Relaxed structures from a DFT study of the etch step *Zn + *OH + HF(g) → *Zn-F + H2O(g) (HF turning OH into H2O, with its F going to Zn; once the site has reacted with 1 HF) on bare amorphous InGaZnO4

They can include metastable forms and reference structures, such as a clean host or a free molecule. Learned potentials proposed many of the starting structures, and made any amorphous part.

A slab (F2Ga12H8In12O51Zn12), relaxed in r2SCAN+rVV10 with the first 49 atoms held:
97
Lattice="10.829 0 0 0.3179 10.7511 0 0 0 25" pbc="T T F"
H 6.159 1.301 6.038
H 9.985 6.903 6
O 6.706 1.677 6.732
H 1.831 8.44 6.737
O 10.09 6.826 6.95
O 8.868 9.608 7.05
H 6.772 5.285 7.134
O 2.513 8.651 7.381
H 3.297 10.146 7.561
Zn 3.717 7.121 7.902
Zn 6.086 3.032 8.03
O 6.423 4.947 7.963
O 2.601 5.678 8.016
In 7.698 0.346 8.124
Zn 0.766 6.134 8.088
Ga 9.493 8.29 8.071
O 3.888 10.652 8.162
O 5.386 7.717 8.442
O 4.489 2.702 9.114
O 0.259 7.92 9.051
O 1.716 3.176 9.243
Zn 1.709 9.127 9.236
Ga 4.83 9.322 9.173
O 7.258 2.042 9.269
In 2.622 1.39 9.402
H 9.552 5.044 9.396
O 10.501 5.272 9.447
O 6.345 10.305 9.376
O 8.415 7.617 9.45
In 3.377 4.463 9.578
In 6.727 6.307 9.645
O 9.246 10.389 9.787
O 0.994 0.127 9.881
O 3.435 8.629 10.243
In 5.629 1.426 10.6
O 8.09 4.944 10.619
O 4.987 5.459 10.582
Ga 10.218 0.599 10.681
O 9.913 2.411 10.734
Zn 8.079 2.971 10.749
In 10.23 7.105 10.838
In 7.68 9.351 10.783
In 0.573 3.853 10.89
O 3.678 0.929 11.12
O 2.184 5.177 11.183
Zn 4.381 7.154 11.381
O 6.287 7.765 11.385
O 6.467 2.804 11.964
Zn 2.419 8.977 11.968
O 6.554 0.08 11.995
O 0.599 8.416 11.973
O 10.4 5.459 12.191
O 8.828 8.26 12.15
Zn 5.669 4.554 12.295
O 1.514 2.479 12.429
O 9.905 0.281 12.484
Ga 8.675 4.943 12.458
Ga 2.939 1.271 12.766
O 3.268 7.366 12.939
Ga 7.092 7.515 13.137
Ga 10.168 9.224 13.089
In 2.362 5.479 13.223
O 7.138 5.643 13.166
O 2.761 10.327 13.263
In 10.601 1.988 13.486
O 8.993 3.348 13.492
O 4.221 4.572 13.585
In 6.444 1.22 13.665
O 4.351 1.677 13.887
O 5.769 8.478 14.24
O 8.33 7.878 14.525
Zn 3.861 8.499 14.476
Ga 4.622 3.287 14.839
O 1.218 4.82 14.808
O 10.64 9.656 14.78
O 6.465 2.962 14.943
Zn 1.747 10.421 14.941
O 0.955 1.504 15.104
O 7.685 10.741 15.115
Ga 8.148 3.549 15.179
Ga 7.073 9.048 15.456
O 2.486 8.843 15.729
O 8.786 5.149 15.779
Zn 9.149 0.06 16.004
O 9.073 2.186 16.106
In 1.813 3.098 16.124
Ga 10.7 5.207 16.063
Ga 8.602 7.006 16.157
Zn 0.694 8.473 16.277
O 3.75 3.289 16.389
O 10.438 6.948 16.548
H 9.849 2.649 16.564
O 7.429 8.106 16.976
O 0.15 3.735 17.078
F 10.677 9.982 17.28
H 8.16 1.545 17.447
F 7.956 0.72 17.868

A slab (F2Ga12H8In12O51Zn12), relaxed in r2SCAN+rVV10 with the first 49 atoms held:
97
Lattice="10.829 0 0 0.3179 10.7511 0 0 0 25" pbc="T T F"
H 6.159 1.301 6.038
H 9.985 6.903 6
O 6.706 1.677 6.732
H 1.831 8.44 6.737
O 10.09 6.826 6.95
O 8.868 9.608 7.05
H 6.772 5.285 7.134
O 2.513 8.651 7.381
H 3.297 10.146 7.561
Zn 3.717 7.121 7.902
Zn 6.086 3.032 8.03
O 6.423 4.947 7.963
O 2.601 5.678 8.016
In 7.698 0.346 8.124
Zn 0.766 6.134 8.088
Ga 9.493 8.29 8.071
O 3.888 10.652 8.162
O 5.386 7.717 8.442
O 4.489 2.702 9.114
O 0.259 7.92 9.051
O 1.716 3.176 9.243
Zn 1.709 9.127 9.236
Ga 4.83 9.322 9.173
O 7.258 2.042 9.269
In 2.622 1.39 9.402
H 9.552 5.044 9.396
O 10.501 5.272 9.447
O 6.345 10.305 9.376
O 8.415 7.617 9.45
In 3.377 4.463 9.578
In 6.727 6.307 9.645
O 9.246 10.389 9.787
O 0.994 0.127 9.881
O 3.435 8.629 10.243
In 5.629 1.426 10.6
O 8.09 4.944 10.619
O 4.987 5.459 10.582
Ga 10.218 0.599 10.681
O 9.913 2.411 10.734
Zn 8.079 2.971 10.749
In 10.23 7.105 10.838
In 7.68 9.351 10.783
In 0.573 3.853 10.89
O 3.678 0.929 11.12
O 2.184 5.177 11.183
Zn 4.381 7.154 11.381
O 6.287 7.765 11.385
O 6.467 2.804 11.964
Zn 2.419 8.977 11.968
O 6.547 0.07 11.995
O 0.599 8.404 12.018
O 10.426 5.494 12.191
O 8.833 8.278 12.163
Zn 5.688 4.559 12.286
O 1.487 2.48 12.423
Ga 8.696 4.979 12.419
O 9.944 0.269 12.525
Ga 2.905 1.273 12.772
O 3.256 7.338 12.914
Ga 7.141 7.519 13.12
Ga 10.192 9.217 13.149
In 2.368 5.449 13.219
O 7.164 5.653 13.171
O 8.991 3.37 13.34
O 2.806 10.302 13.257
In 10.612 1.993 13.572
O 4.253 4.597 13.593
In 6.369 1.186 13.662
O 4.316 1.704 13.894
O 5.817 8.424 14.221
Zn 3.93 8.433 14.409
O 8.39 7.888 14.533
Ga 4.646 3.31 14.841
O 1.243 4.749 14.801
O 6.483 2.922 14.931
O 10.665 9.633 14.899
O 1.187 1.459 15.034
Ga 8.163 3.531 15.02
Zn 1.835 10.358 14.968
O 7.538 10.706 15.159
Ga 7.068 8.969 15.491
O 9.316 2.114 15.603
O 8.804 5.072 15.743
O 2.57 8.741 15.656
Zn 9.048 0.115 15.775
Ga 10.705 5.088 16.04
In 1.893 3.049 16.146
Ga 8.633 6.932 16.122
Zn 0.857 8.231 16.209
H 9.954 2.51 16.288
O 3.816 3.346 16.416
O 10.468 6.84 16.51
O 0.149 3.591 17.019
O 7.417 7.966 16.968
F 9.672 10.669 17.644
F 0.699 9.38 17.828
H 10.629 9.999 17.823

A slab (F2Ga12H6In12O50Zn12), relaxed in r2SCAN+rVV10 with the first 49 atoms held:
94
Lattice="10.829 0 0 0.3179 10.7511 0 0 0 25" pbc="T T F"
H 6.159 1.301 6.038
H 9.985 6.903 6
O 6.706 1.677 6.732
H 1.832 8.44 6.737
O 10.09 6.826 6.95
O 8.868 9.608 7.05
H 6.772 5.285 7.134
O 2.513 8.651 7.381
H 3.297 10.146 7.561
Zn 3.717 7.121 7.902
Zn 6.086 3.032 8.03
O 6.423 4.947 7.963
O 2.601 5.678 8.016
In 7.698 0.346 8.124
Zn 0.766 6.134 8.088
Ga 9.493 8.29 8.071
O 3.888 10.652 8.162
O 5.386 7.717 8.442
O 4.489 2.702 9.114
O 0.259 7.92 9.051
O 1.716 3.176 9.243
Zn 1.709 9.127 9.236
Ga 4.83 9.322 9.173
O 7.258 2.042 9.269
In 2.622 1.39 9.402
H 9.552 5.044 9.396
O 10.501 5.272 9.447
O 8.415 7.617 9.45
O 6.345 10.305 9.376
In 3.377 4.463 9.578
In 6.727 6.307 9.645
O 9.246 10.39 9.787
O 0.994 0.127 9.881
O 3.435 8.628 10.243
In 5.629 1.426 10.6
O 8.09 4.944 10.619
O 4.987 5.459 10.582
Ga 10.218 0.599 10.681
O 9.913 2.411 10.734
Zn 8.079 2.971 10.749
In 10.23 7.105 10.838
In 7.68 9.351 10.783
In 0.573 3.853 10.89
O 3.678 0.929 11.12
O 2.184 5.177 11.183
Zn 4.381 7.154 11.381
O 6.286 7.765 11.385
O 6.467 2.804 11.964
Zn 2.419 8.978 11.968
O 0.596 8.465 11.904
O 6.556 0.069 12.01
O 10.42 5.498 12.188
O 8.823 8.263 12.173
Zn 5.663 4.542 12.293
O 1.503 2.472 12.427
Ga 8.689 4.99 12.423
O 9.899 0.317 12.496
Ga 2.922 1.264 12.767
O 3.23 7.338 12.927
Ga 10.191 9.254 13.034
Ga 7.07 7.509 13.143
In 2.339 5.435 13.234
O 7.143 5.635 13.177
O 2.763 10.311 13.275
O 9.014 3.404 13.403
In 10.61 2.016 13.55
O 4.222 4.561 13.592
In 6.408 1.16 13.7
O 4.342 1.66 13.883
O 5.7 8.419 14.242
Zn 3.788 8.459 14.471
O 8.267 7.852 14.567
O 10.658 9.636 14.737
Ga 4.613 3.266 14.839
O 1.176 4.76 14.801
O 6.474 2.917 14.938
Ga 8.131 3.58 15.04
Zn 1.773 10.439 14.972
O 1.045 1.521 15.109
O 7.52 10.657 15.247
F 9.105 1.97 15.514
Ga 6.95 8.926 15.521
O 8.806 5.048 15.842
O 2.439 8.831 15.753
Zn 9.352 10.639 15.844
Ga 10.736 5.184 16.148
In 1.825 3.101 16.227
Ga 8.552 6.917 16.165
Zn 0.634 8.457 16.249
O 3.784 3.251 16.402
O 10.384 6.941 16.524
O 7.316 7.939 17.006
F 10.411 9.909 17.249
O 0.352 3.906 17.303

A slab (F2Ga12H6In12O50Zn12), relaxed in r2SCAN+rVV10 with the first 49 atoms held:
94
Lattice="10.829 0 0 0.3179 10.7511 0 0 0 25" pbc="T T F"
H 6.16 1.3 6.04
H 9.98 6.9 6
O 6.71 1.68 6.73
H 1.83 8.44 6.74
O 10.09 6.83 6.95
O 8.87 9.61 7.05
H 6.77 5.29 7.13
O 2.51 8.65 7.38
H 3.3 10.15 7.56
Zn 3.72 7.12 7.9
Zn 6.09 3.03 8.03
O 6.42 4.95 7.96
O 2.6 5.68 8.02
In 7.7 0.35 8.12
Zn 0.77 6.13 8.09
Ga 9.49 8.29 8.07
O 3.89 10.65 8.16
O 5.39 7.72 8.44
O 0.26 7.92 9.05
O 4.49 2.7 9.11
O 1.72 3.18 9.24
Zn 1.71 9.13 9.24
Ga 4.83 9.32 9.17
O 7.26 2.04 9.27
In 2.62 1.39 9.4
H 9.55 5.04 9.4
O 10.5 5.27 9.45
O 8.42 7.62 9.45
O 6.35 10.31 9.38
In 3.38 4.46 9.58
In 6.73 6.31 9.65
O 9.25 10.39 9.79
O 0.99 0.13 9.88
O 3.44 8.63 10.24
In 5.63 1.43 10.6
O 8.09 4.94 10.62
O 4.99 5.46 10.58
Ga 10.22 0.6 10.68
O 9.91 2.41 10.73
Zn 8.08 2.97 10.75
In 10.23 7.1 10.84
In 7.68 9.35 10.78
In 0.57 3.85 10.89
O 3.68 0.93 11.12
O 2.18 5.18 11.18
Zn 4.38 7.15 11.38
O 6.29 7.77 11.38
O 6.47 2.8 11.96
Zn 2.42 8.98 11.97
O 0.598 8.462 11.905
O 6.556 0.067 12.011
O 10.42 5.494 12.191
O 8.824 8.263 12.174
Zn 5.666 4.538 12.291
O 1.503 2.471 12.425
Ga 8.688 4.987 12.426
O 9.904 0.318 12.496
Ga 2.923 1.264 12.767
O 3.231 7.338 12.926
Ga 10.193 9.254 13.031
Ga 7.072 7.511 13.14
In 2.339 5.434 13.231
O 7.142 5.636 13.174
O 2.766 10.312 13.277
O 9.014 3.4 13.405
In 10.612 2.014 13.552
O 4.222 4.558 13.586
In 6.406 1.153 13.702
O 4.342 1.659 13.885
O 5.7 8.418 14.24
Zn 3.789 8.458 14.47
O 8.266 7.849 14.568
O 10.658 9.636 14.736
Ga 4.615 3.266 14.836
O 1.179 4.76 14.801
O 6.475 2.913 14.935
Ga 8.132 3.574 15.043
Zn 1.773 10.438 14.972
O 1.049 1.521 15.109
O 7.516 10.654 15.253
F 9.105 1.965 15.518
Ga 6.949 8.921 15.523
O 8.806 5.043 15.843
O 2.438 8.828 15.751
Zn 9.351 10.634 15.844
Ga 10.737 5.182 16.147
In 1.828 3.101 16.226
Ga 8.551 6.912 16.165
Zn 0.633 8.454 16.248
O 3.788 3.255 16.401
O 10.383 6.938 16.523
O 7.314 7.932 17.007
F 10.407 9.901 17.249
O 0.355 3.905 17.302

A slab (F2Ga12H6In12O50Zn12), relaxed in r2SCAN+rVV10 with the first 49 atoms held:
94
Lattice="10.829 0 0 0.3179 10.7511 0 0 0 25" pbc="T T F"
H 6.159 1.301 6.038
H 9.985 6.903 6
O 6.706 1.677 6.732
H 1.831 8.44 6.737
O 10.09 6.826 6.95
O 8.868 9.608 7.05
H 6.772 5.285 7.134
O 2.513 8.651 7.381
H 3.297 10.146 7.561
Zn 3.717 7.121 7.902
Zn 6.086 3.032 8.03
O 6.423 4.947 7.963
O 2.601 5.678 8.016
In 7.698 0.346 8.124
Zn 0.766 6.134 8.088
Ga 9.493 8.29 8.071
O 3.888 10.652 8.162
O 5.386 7.717 8.442
O 4.489 2.702 9.114
O 0.259 7.92 9.051
O 1.716 3.176 9.243
Zn 1.709 9.127 9.236
Ga 4.83 9.322 9.173
O 7.258 2.042 9.269
In 2.622 1.39 9.402
H 9.552 5.044 9.396
O 10.501 5.272 9.447
O 6.345 10.305 9.376
O 8.415 7.617 9.45
In 3.377 4.463 9.578
In 6.727 6.307 9.645
O 9.246 10.389 9.787
O 0.994 0.127 9.881
O 3.435 8.629 10.243
In 5.629 1.426 10.6
O 8.09 4.944 10.619
O 4.987 5.459 10.582
Ga 10.218 0.599 10.681
O 9.913 2.411 10.734
Zn 8.079 2.971 10.749
In 10.23 7.105 10.838
In 7.68 9.351 10.783
In 0.573 3.853 10.89
O 3.678 0.929 11.12
O 2.184 5.177 11.183
Zn 4.381 7.154 11.381
O 6.287 7.765 11.385
O 6.467 2.804 11.964
Zn 2.419 8.977 11.968
O 0.592 8.477 11.872
O 6.579 0.086 12.019
O 10.474 5.529 12.187
O 8.812 8.229 12.183
Zn 5.585 4.49 12.262
Ga 8.751 5.016 12.349
O 1.448 2.452 12.42
O 9.897 0.304 12.483
Ga 2.886 1.26 12.774
O 3.207 7.331 12.91
Ga 10.196 9.252 13.018
In 2.287 5.449 13.238
Ga 7.065 7.508 13.168
O 7.193 5.552 13.273
O 2.774 10.291 13.282
O 8.986 3.495 13.39
In 10.543 2.011 13.599
O 4.183 4.577 13.576
In 6.438 1.186 13.732
O 4.338 1.665 13.854
O 5.653 8.341 14.242
Zn 3.744 8.448 14.463
O 8.22 7.882 14.6
Ga 7.793 4.103 14.698
O 10.663 9.576 14.725
Ga 4.537 3.259 14.824
O 1.117 4.783 14.799
O 6.41 3.005 14.908
Zn 1.754 10.43 14.975
O 1.134 1.528 15.053
F 9.111 1.664 15.157
O 7.404 10.641 15.277
Ga 6.853 8.922 15.541
O 8.696 5.152 15.843
O 2.426 8.826 15.766
Zn 9.291 10.565 15.797
Ga 10.628 5.163 16.119
In 1.767 3.113 16.231
Ga 8.544 7.01 16.24
Zn 0.629 8.429 16.256
O 3.725 3.296 16.392
O 10.368 6.928 16.57
O 7.259 7.985 17.046
O 0.224 3.856 17.247
F 10.311 9.814 17.23
